Relaxed surfaces of PdCd15Si8Ge8P32 (P-4)

Miller indices refer to the conventional cell with roughly a = 11.4 Å, c = 10.5 Å. A slab's termination, or an adsorbate's site, needn't be the most stable one. Unless it was free, the lattice is the bulk crystal's, which may come from another functional.

A (110) slab (30 Cd, 16 Ge, 64 P, 2 Pd and 16 Si atoms), relaxed in r2SCAN with the first 56 atoms held:
128
Lattice="10.5491 0 0 0 16.2091 0 0 0 28.9229" pbc="T T F"
Cd 0 0 11.405
Si 5.275 0 11.405
Si 0.036 4.033 11.403
Cd 5.248 4.073 11.403
Pd 0 8.105 11.405
Si 5.275 8.105 11.405
Cd 5.248 12.136 11.407
Si 0.036 12.176 11.408
P 9.255 2.223 11.537
P 3.958 6.28 11.54
P 9.471 10.227 11.536
P 3.993 14.368 11.554
P 6.556 0.148 13.246
P 6.591 8.239 13.229
P 1.298 4.165 13.252
P 1.311 12.298 13.253
Cd 2.664 2.017 13.433
Ge 7.9 2.043 13.426
Ge 2.558 6.11 13.404
Cd 7.971 6.09 13.368
Cd 2.578 10.067 13.42
Ge 7.991 10.103 13.4
Ge 2.649 14.188 13.448
Cd 7.885 14.182 13.423
P 1.078 7.974 13.528
P 6.556 3.937 13.61
P 6.586 11.994 13.593
P 1.294 16.077 13.628
P 9.238 1.848 15.317
P 3.963 5.916 15.295
P 9.251 9.951 15.344
P 3.993 14.004 15.343
Si 10.514 0.003 15.439
Cd 5.301 8.103 15.437
Cd 5.301 0.002 15.478
Si 5.25 4.052 15.457
Cd 10.541 4.052 15.457
Si 10.514 8.102 15.476
Cd 0.008 12.157 15.457
Si 5.3 12.157 15.457
P 3.963 2.188 15.62
P 9.238 6.257 15.598
P 3.993 10.309 15.572
P 9.251 14.362 15.571
P 6.556 4.167 17.305
P 1.294 8.237 17.287
P 6.586 12.32 17.321
P 1.078 0.131 17.387
Ge 2.558 1.995 17.511
Cd 7.971 2.014 17.547
Cd 2.664 6.087 17.482
Ge 7.9 6.062 17.488
Ge 2.649 10.126 17.467
Cd 7.885 10.132 17.492
Cd 2.578 14.247 17.495
Ge 7.991 14.21 17.515
P 9.144 1.837 6.88
P 3.85 5.899 6.947
P 9.11 9.963 6.886
P 3.899 13.959 6.893
P 9.049 6.354 7.326
P 3.869 2.315 7.375
P 3.745 10.372 7.392
P 9.058 14.458 7.353
Cd 10.195 4.027 7.638
Cd 4.946 16.153 7.641
Cd 4.922 8.075 7.688
Cd 10.19 12.124 7.657
Si 10.12 0.173 7.797
Si 10.096 8.283 7.764
Si 4.841 12.286 7.84
Si 4.884 4.262 7.855
P 1.323 0.088 9.154
P 6.645 4.175 9.212
P 6.6 12.215 9.19
Ge 2.64 2.026 9.332
Cd 7.997 1.974 9.251
Cd 2.653 6.091 9.289
P 1.135 8.192 9.295
Cd 8.059 10.062 9.315
Cd 2.746 14.139 9.256
Ge 7.992 6.119 9.381
Ge 2.551 10.096 9.39
Ge 7.896 14.168 9.35
P 1.311 3.92 9.572
P 6.601 7.983 9.599
P 1.31 12.053 9.581
P 6.581 16.076 9.592
P 3.979 1.841 11.251
P 9.471 5.986 11.277
P 3.95 9.929 11.27
P 9.245 13.986 11.264
P 1.281 3.939 17.681
P 6.539 7.958 17.68
P 1.302 12.017 17.661
P 6.572 16.075 17.695
P 9.478 14.132 19.342
P 3.961 1.842 19.368
P 9.256 5.884 19.35
P 3.997 9.968 19.354
Si 5.264 -0.001 19.548
Si -0.001 4.047 19.54
Si 0.039 12.152 19.525
Cd 5.336 3.991 19.617
Cd 0.067 8.048 19.601
Si 5.278 8.121 19.553
P 9.305 10.284 19.631
Cd 5.306 12.169 19.61
Pd 0.229 16.087 19.639
P 9.492 2.036 19.662
P 4.025 6.233 19.695
P 3.958 14.365 19.69
Ge 1.991 14.46 20.931
Ge 7.636 2.168 21.041
Cd 2.134 2.033 21.116
Ge 2.217 6.305 21.107
Ge 7.531 10.346 21.071
Cd 7.556 6.059 21.239
Cd 2.273 10.127 21.221
Cd 7.683 14.231 21.154
P 6.419 0.231 21.464
P 1.05 4.332 21.502
P 6.38 8.364 21.493
P 1.046 12.404 21.483
P 6.538 12.109 21.942
P 0.944 16.155 21.938
P 6.537 3.862 21.951
P 1.146 8.007 22.013

A (110) slab (30 Cd, 16 Ge, 64 P, 2 Pd and 16 Si atoms), relaxed in r2SCAN with the first 57 atoms held:
128
Lattice="10.5491 0 0 0 16.2091 0 0 0 28.9133" pbc="T T F"
Cd 5.301 0.002 11.411
Si 10.514 0.003 11.372
Si 5.25 4.052 11.391
Cd 10.541 4.052 11.391
Cd 5.301 8.103 11.37
Si 10.514 8.102 11.409
Cd 0.008 12.157 11.391
Si 5.3 12.157 11.391
P 9.238 6.257 11.531
P 3.993 10.309 11.506
P 9.251 14.362 11.504
P 3.963 2.188 11.554
P 6.556 4.167 13.238
P 1.294 8.237 13.22
P 1.078 0.131 13.321
P 6.586 12.32 13.255
Ge 2.558 1.995 13.444
Cd 2.664 6.087 13.416
Ge 7.9 6.062 13.422
Ge 2.649 10.126 13.4
Cd 7.885 10.132 13.426
Cd 2.578 14.247 13.428
Ge 7.991 14.21 13.448
Cd 7.971 2.014 13.481
P 1.298 3.939 13.596
P 6.556 7.956 13.602
P 1.311 12.016 13.595
P 6.591 16.075 13.619
P 3.958 1.824 15.309
P 9.255 5.881 15.311
P 3.993 9.945 15.295
P 9.471 14.087 15.312
Pd 0 0 15.443
Si 5.275 0 15.443
Cd 5.248 4.032 15.445
Si 0.036 4.071 15.445
Cd 0 8.105 15.443
Si 5.275 8.105 15.443
Si 0.036 12.138 15.44
Cd 5.248 12.177 15.441
P 9.471 2.122 15.573
P 3.993 6.264 15.591
P 9.255 10.328 15.575
P 3.958 14.385 15.577
P 6.591 0.134 17.267
P 1.311 4.193 17.291
P 6.556 8.253 17.284
P 1.298 12.27 17.29
Ge 7.991 1.999 17.438
Ge 2.558 14.214 17.442
Cd 7.971 14.195 17.405
Cd 2.578 1.962 17.457
Ge 2.649 6.083 17.486
Cd 7.885 6.077 17.46
Cd 2.664 10.122 17.47
Ge 7.9 10.147 17.464
P 1.078 16.079 17.565
P 3.872 1.842 6.844
P 3.865 9.941 6.85
P 9.144 13.964 6.887
P 9.615 6.015 7.087
P 9.059 2.313 7.33
P 3.777 6.363 7.322
P 3.778 14.468 7.344
Cd 4.888 4.031 7.641
P 9.363 10.297 7.555
Cd 4.884 12.123 7.638
Cd 10.179 16.169 7.638
Si 4.847 0.181 7.767
Pd 10.168 8.116 7.785
Si 4.846 8.285 7.777
Si 10.173 12.355 7.844
Si 10.232 4.131 7.868
P 6.578 0.1 9.144
P 6.601 8.189 9.122
Cd 2.791 1.912 9.248
P 1.405 4.067 9.232
Cd 8.054 6.052 9.208
Cd 2.68 10.01 9.211
P 1.371 12.248 9.18
Cd 7.974 14.137 9.239
Ge 7.874 2.044 9.328
Ge 2.591 6.077 9.304
Ge 7.911 10.125 9.363
Ge 2.653 14.191 9.36
P 1.138 7.957 9.464
P 6.562 3.958 9.562
P 6.567 12.029 9.553
P 1.297 16.077 9.577
P 9.222 1.846 11.233
P 3.963 5.913 11.227
P 9.235 9.953 11.285
P 3.984 14.008 11.278
P 6.584 3.884 17.624
P 6.559 12.051 17.639
P 1.275 7.97 17.665
P 4.016 5.884 19.34
P 3.951 14.037 19.313
P 9.248 1.847 19.374
P 9.243 9.95 19.352
Si 10.52 -0.001 19.536
Si 5.292 4.027 19.491
Si 10.541 8.109 19.528
Si 5.259 12.193 19.495
P 4.007 2.154 19.621
Cd 0.07 4.006 19.593
Cd 5.349 8.06 19.604
Cd 0.056 12.109 19.596
Cd 5.363 16.163 19.571
P 9.283 6.222 19.654
P 4.03 10.288 19.655
P 9.268 14.324 19.668
Ge 2.229 2.219 21.073
Ge 7.489 6.27 21.087
Ge 2.227 10.329 21.081
Ge 7.471 14.382 21.092
Cd 7.515 1.98 21.226
Cd 2.288 6.026 21.207
Cd 7.51 10.094 21.212
Cd 2.275 14.121 21.214
P 1.11 0.216 21.448
P 6.342 4.274 21.457
P 1.107 8.323 21.462
P 6.321 12.395 21.455
P 1.168 3.909 22.008
P 6.422 7.96 22.022
P 1.151 12.011 22.012
P 6.394 16.07 22.013

A (101) slab (30 Cd, 16 Ge, 64 P, 2 Pd and 16 Si atoms), relaxed in r2SCAN with the first 59 atoms held:
128
Lattice="11.4616 0 0 0 15.5773 0 0 0 28.2855" pbc="T T F"
P 4.534 1.258 11.221
P 10.259 1.298 11.225
Ge 5.746 3.248 11.216
Pd 0 7.144 11.231
Cd 5.731 7.139 11.225
P 4.091 9.112 11.184
Cd 11.425 10.959 11.224
Cd 5.738 11.06 11.247
Si 0 14.95 11.249
Si 5.731 14.933 11.231
Ge 11.459 3.334 11.261
P 4.272 5.036 11.389
P 10.053 5.242 11.516
P 1.48 3.255 13.046
P 7.209 3.277 13.032
P 1.593 6.838 12.978
Cd 8.591 1.129 13.147
Ge 2.824 8.874 13.115
Ge 8.638 8.879 13.111
P 6.928 14.766 13.126
Cd 2.871 1.118 13.156
Si 2.88 5.003 13.153
Si 8.585 5.049 13.208
P 7.37 6.934 13.188
Cd 2.85 12.797 13.161
Cd 8.609 12.83 13.201
P 1.203 14.766 13.167
P 1.385 10.703 13.334
P 7.164 10.713 13.332
Cd 0.037 6.821 15.032
P 4.298 8.943 14.961
P 10.077 8.945 14.952
Cd 0 2.933 15.117
Cd 5.731 2.927 15.112
P 4.065 4.892 15.062
P 9.803 4.889 15.088
Cd 5.724 6.836 15.135
Si 0 10.716 15.112
Si 5.731 10.699 15.093
P 4.506 12.605 15.115
P 10.267 12.627 15.143
Ge 5.716 14.596 15.108
Ge 0.003 14.633 15.198
P 4.252 0.826 15.287
P 9.982 0.842 15.267
P 7.19 14.621 16.905
Si 8.581 0.803 17.018
Cd 8.612 8.6 17.024
P 1.195 10.589 17.018
P 6.956 10.563 16.994
Si 2.877 0.854 17.068
P 1.658 2.741 17.064
P 7.396 2.716 17.065
Ge 2.857 4.733 17.051
Ge 8.604 4.71 17.071
Cd 2.852 8.637 17.061
Cd 8.65 12.515 17.12
Cd 2.812 12.569 17.07
P 1.408 14.73 17.121
P 4.228 1.902 6.948
P 9.968 1.927 6.916
P 4.411 5.434 7.134
P 3.835 13.275 7.095
P 9.579 13.268 7.095
P 10.247 5.498 7.229
P 4.063 9.133 7.391
P 9.899 9.109 7.434
Cd 5.348 11.373 7.711
Cd 11.108 11.379 7.718
Cd 5.279 15.262 7.671
Cd 11.002 15.281 7.659
Si 5.305 3.517 7.798
Si 11.034 3.525 7.828
Ge 5.363 7.343 7.915
Ge 11.132 7.365 8.238
P 7.236 7.447 9.145
Cd 2.907 1.444 9.192
Cd 8.664 1.421 9.156
Cd 2.849 5.386 9.248
Si 8.56 9.292 9.204
Ge 8.655 13.15 9.179
Ge 2.913 13.172 9.184
P 1.228 3.43 9.289
P 6.983 3.419 9.25
Cd 8.664 5.341 9.324
Si 2.885 9.338 9.286
P 1.645 11.19 9.28
P 7.365 11.17 9.264
P 7.135 14.943 9.437
P 1.389 14.959 9.449
P 1.552 7.547 9.514
P 9.835 8.922 11.049
P 4.304 13.192 11.101
P 10.043 13.17 11.108
P 1.372 6.534 17.193
P 7.107 6.505 17.249
P 9.938 0.472 18.8
P 10.086 4.738 18.906
P 4.321 4.755 18.914
P 4.071 0.694 18.957
P 4.509 8.384 19.006
P 10.232 8.43 19.005
Ge 5.718 10.348 18.987
Ge 11.442 10.427 19.035
Pd 0.038 14.319 19.008
Cd 5.743 14.351 19.047
Cd 0.043 2.572 19.124
Cd 5.79 2.649 19.128
Si 0.061 6.522 19.073
Si 5.785 6.493 19.117
P 4.324 12.241 19.133
P 10.123 12.439 19.291
Si 2.517 12.262 20.339
Si 8.24 12.299 20.341
Ge 8.279 0.433 20.43
Ge 2.335 0.508 20.454
Cd 2.396 4.363 20.602
Cd 8.187 4.445 20.612
Cd 8.242 8.242 20.557
Cd 2.511 8.257 20.551
P 1.328 10.528 20.928
P 7.071 10.533 20.873
P 1.444 14.038 21.014
P 0.941 6.388 21.079
P 6.663 6.385 21.135
P 7.298 14.097 21.176
P 7.242 2.18 21.278
P 1.293 2.209 21.401

A (112) slab (45 Cd, 24 Ge, 96 P, 3 Pd and 24 Si atoms), relaxed in r2SCAN with the first 64 atoms held:
192
Lattice="16.2091 0 0 0 19.3396 0 0 0 26.705" pbc="T T F"
Ge 1.995 5.474 11.611
Cd 14.247 5.472 11.636
P 14.385 8.026 11.62
P 6.264 8.057 11.642
P 2.223 17.706 11.64
Cd 6.087 5.508 11.715
Ge 10.126 5.487 11.711
Cd 2.027 15.157 11.665
Ge 6.106 15.234 11.741
Ge 14.166 15.162 11.679
Cd 10.119 15.25 11.706
P 1.824 7.8 11.767
P 9.945 7.808 11.804
P 13.986 17.485 11.785
P 10.227 17.823 11.822
P 5.982 17.604 11.965
P 7.974 1.328 12.543
P 16.077 1.531 12.669
P 3.889 11.181 12.703
P 12.042 11.178 12.668
Si 0 8.631 12.797
Cd 4.032 8.619 12.774
Si 8.105 8.631 12.797
Cd 12.177 8.616 12.776
Cd 0 18.301 12.797
Si 4.033 18.318 12.828
Pd 8.105 18.301 12.797
Si 12.176 18.323 12.826
P 4.165 1.217 12.878
P 12.298 1.225 12.888
P 0.134 10.878 12.906
P 8.253 10.873 12.867
P 2.188 4.656 13.819
P 14.361 14.308 13.832
Ge 6.11 2.032 13.851
Cd 2.017 2.114 13.924
Cd 10.067 2.056 13.859
Ge 14.188 2.119 13.903
P 10.309 4.632 13.871
Cd 6.077 11.746 13.885
Ge 10.147 11.757 13.895
P 6.258 14.292 13.858
P 5.916 4.383 13.997
P 14.004 4.44 13.996
Cd 14.195 11.747 13.986
Ge 1.999 11.785 13.986
P 1.847 14.102 13.981
P 9.952 14.072 13.986
P 7.956 7.787 14.875
P 16.075 7.821 14.896
P 8.235 17.11 14.858
P 3.911 17.467 14.904
P 12.044 17.462 14.892
Si 4.052 5.221 14.987
Cd 8.103 5.232 15.041
Si 12.157 5.249 15.028
Cd 0.002 5.267 15.018
Cd 4.052 14.909 15.014
Si 8.107 14.87 14.988
Cd 12.157 14.9 15.001
Si 16.207 14.901 14.967
P 4.167 7.482 15.074
P 12.32 7.513 15.09
P 0.132 17.144 15.094
P 13.166 4.925 6.747
P 10.961 4.981 6.735
P 9.007 14.513 6.745
P 6.803 14.702 6.795
P 14.492 14.941 6.824
P 5.501 5.001 7.032
P 1.662 14.669 7.059
P 1.947 5.596 7.193
Cd 9.495 3.145 7.633
Ge 6.754 3.225 7.643
Ge 2.796 12.822 7.622
Cd 5.508 12.763 7.695
Cd 14.197 12.745 7.793
Cd 1.837 3.252 7.912
Ge 10.573 13.292 7.936
P 7.889 8.392 7.999
P 16.138 7.937 8.145
P 3.908 18.024 8.09
Ge 14.563 3.729 8.154
P 4.21 8.054 8.236
Cd 12.348 15.428 8.224
P 0.132 17.671 8.205
P 11.856 17.888 8.181
P 12.243 8.116 8.269
Si 16.102 15.435 8.304
P 8.182 17.782 8.317
Si 3.852 5.858 8.409
Cd 7.573 5.963 8.422
Cd 3.695 15.574 8.44
Si 12.03 5.935 8.462
Si 7.99 15.597 8.479
Pd 16.118 5.686 8.551
P 14.356 1.786 9.307
Cd 2.067 8.87 9.333
Cd 14.114 18.319 9.268
P 6.218 1.835 9.405
Ge 14.209 8.646 9.372
Ge 6.102 8.78 9.39
Cd 9.986 8.777 9.354
P 10.329 11.516 9.358
Ge 2.038 18.37 9.364
P 9.921 1.465 9.5
P 2.178 11.518 9.46
Ge 10.067 18.432 9.506
Cd 6.003 18.478 9.472
P 1.815 1.406 9.56
P 5.873 11.135 9.6
P 14.033 11.052 9.575
P 16.061 14.601 10.431
Si 8.092 2.289 10.546
P 0.132 4.503 10.517
P 3.916 4.914 10.459
P 12.033 4.908 10.473
P 7.98 14.603 10.492
Si 16.17 2.22 10.56
Cd 4.005 2.342 10.583
Cd 12.089 2.317 10.557
P 8.262 4.565 10.576
Si 4.037 11.981 10.629
Cd 8.07 12.027 10.569
Si 12.169 11.976 10.582
Cd 16.177 12.053 10.636
P 4.246 14.266 10.616
P 12.275 14.253 10.628
P 6.178 1.215 15.986
P 14.281 1.227 16.005
P 10.241 10.877 16
Cd 6.155 17.996 16.025
Ge 10.096 18.093 16.009
Cd 10.136 8.309 16.111
Cd 2.024 8.399 16.102
Ge 6.06 8.442 16.091
Ge 14.192 8.496 16.142
Cd 14.201 17.993 16.148
Ge 2.022 18.11 16.114
P 2.094 11.009 16.172
P 1.736 1.081 16.303
P 9.836 1.069 16.263
P 5.78 10.761 16.29
P 13.967 10.828 16.439
Pd 0.009 11.452 17.044
P 16.097 13.874 16.977
P 12.011 4.442 17.14
P 3.892 4.456 17.114
P 7.967 14.139 17.128
Cd 3.999 1.906 17.204
Cd 12.085 1.883 17.217
Cd 8.056 11.587 17.197
Si 7.902 1.838 17.254
Si 16.004 1.843 17.276
P 0.217 4.069 17.303
P 8.331 4.061 17.321
Si 11.946 11.517 17.283
P 12.381 13.728 17.296
P 4.312 13.786 17.342
Si 3.916 11.579 17.354
Cd 2.084 14.792 17.848
Cd 6.183 5.16 17.903
Cd 14.29 5.175 17.92
Cd 10.251 14.833 17.907
P 6.447 7.696 18.342
P 2.411 17.332 18.348
P 10.511 17.355 18.282
P 14.534 7.707 18.376
P 6.169 16.796 18.4
P 2.038 7.131 18.472
P 10.163 7.105 18.489
P 14.285 16.666 18.478
Ge 14.313 14.213 18.636
Ge 2.082 4.724 18.688
Ge 10.199 4.693 18.725
Ge 6.183 14.412 18.729
Si 12.643 18.064 18.715
Si 0.399 8.501 18.792
Si 8.538 8.491 18.792
Si 4.515 18.139 18.769
Cd 4.118 8.557 19.01
Cd 0.085 18.209 19.042
Cd 8.214 18.259 19.019
Cd 12.206 8.588 19.052
P 0.899 10.647 19.065
P 4.99 0.849 19.376
P 13.099 0.776 19.354
P 15.307 1.136 19.371
P 7.205 1.176 19.366
P 9.013 10.545 19.39
P 3.127 10.822 19.366
P 11.228 10.859 19.389

A (100) slab (15 Cd, 8 Ge, 32 P, 1 Pd and 8 Si atoms), relaxed in r2SCAN with the first 32 atoms held:
64
Lattice="10.5491 0 0 0 11.4616 0 0 0 27.2748" pbc="T T F"
P 9.238 4.272 11.262
P 9.471 10.053 11.328
P 1.298 7.37 11.441
P 6.591 1.195 11.536
P 1.078 1.593 11.512
P 6.556 6.956 11.533
P 3.963 4.298 11.718
P 3.958 10.077 11.726
Pd 0 0 12.921
Si 5.275 0 12.921
Ge 2.558 2.824 12.918
Si 5.25 5.731 12.921
Cd 10.541 5.731 12.921
Ge 2.558 8.638 12.924
Cd 7.971 8.65 12.884
Cd 7.971 2.812 12.958
P 3.958 1.385 14.116
P 3.963 7.164 14.124
P 6.556 4.506 14.308
P 1.078 9.869 14.329
P 6.591 10.267 14.306
P 1.298 4.091 14.4
P 9.471 1.408 14.514
P 9.238 7.19 14.579
Ge 7.991 0.003 15.745
Cd 2.578 11.425 15.733
Cd 5.248 2.85 15.773
Si 0.036 2.877 15.801
Cd 2.664 5.738 15.792
Ge 7.9 5.716 15.778
Cd 5.301 8.609 15.77
Si 10.514 8.581 15.798
Cd 10.38 5.554 8.134
Cd 10.41 11.284 8.087
P 1.297 3.653 8.497
P 1.34 9.403 8.488
P 8.847 1.562 8.797
P 8.841 7.32 8.817
Si 10.399 2.806 10.014
Ge 7.677 5.549 10.029
Si 10.465 8.516 9.998
Ge 7.847 11.281 10.128
Cd 2.193 5.329 10.221
Cd 6.001 3.413 10.322
Cd 2.072 11.062 10.327
Cd 6.029 9.2 10.372
P 9.43 4.403 17.018
P 9.439 10.13 17.045
P 6.635 1.077 17.269
P 1.186 1.579 17.334
P 6.602 6.793 17.323
P 1.174 7.308 17.312
P 3.912 10.224 17.35
P 3.931 4.488 17.405
Ge 3.013 2.604 18.177
Ge 2.998 8.348 18.16
Cd 7.736 3.117 18.315
Cd 7.721 8.851 18.31
Si 5.356 5.529 18.737
Si 5.358 11.273 18.672
P 4.493 1.893 19.817
P 4.457 7.656 19.825
P 5.915 9.425 20.024
P 5.948 3.665 20.054
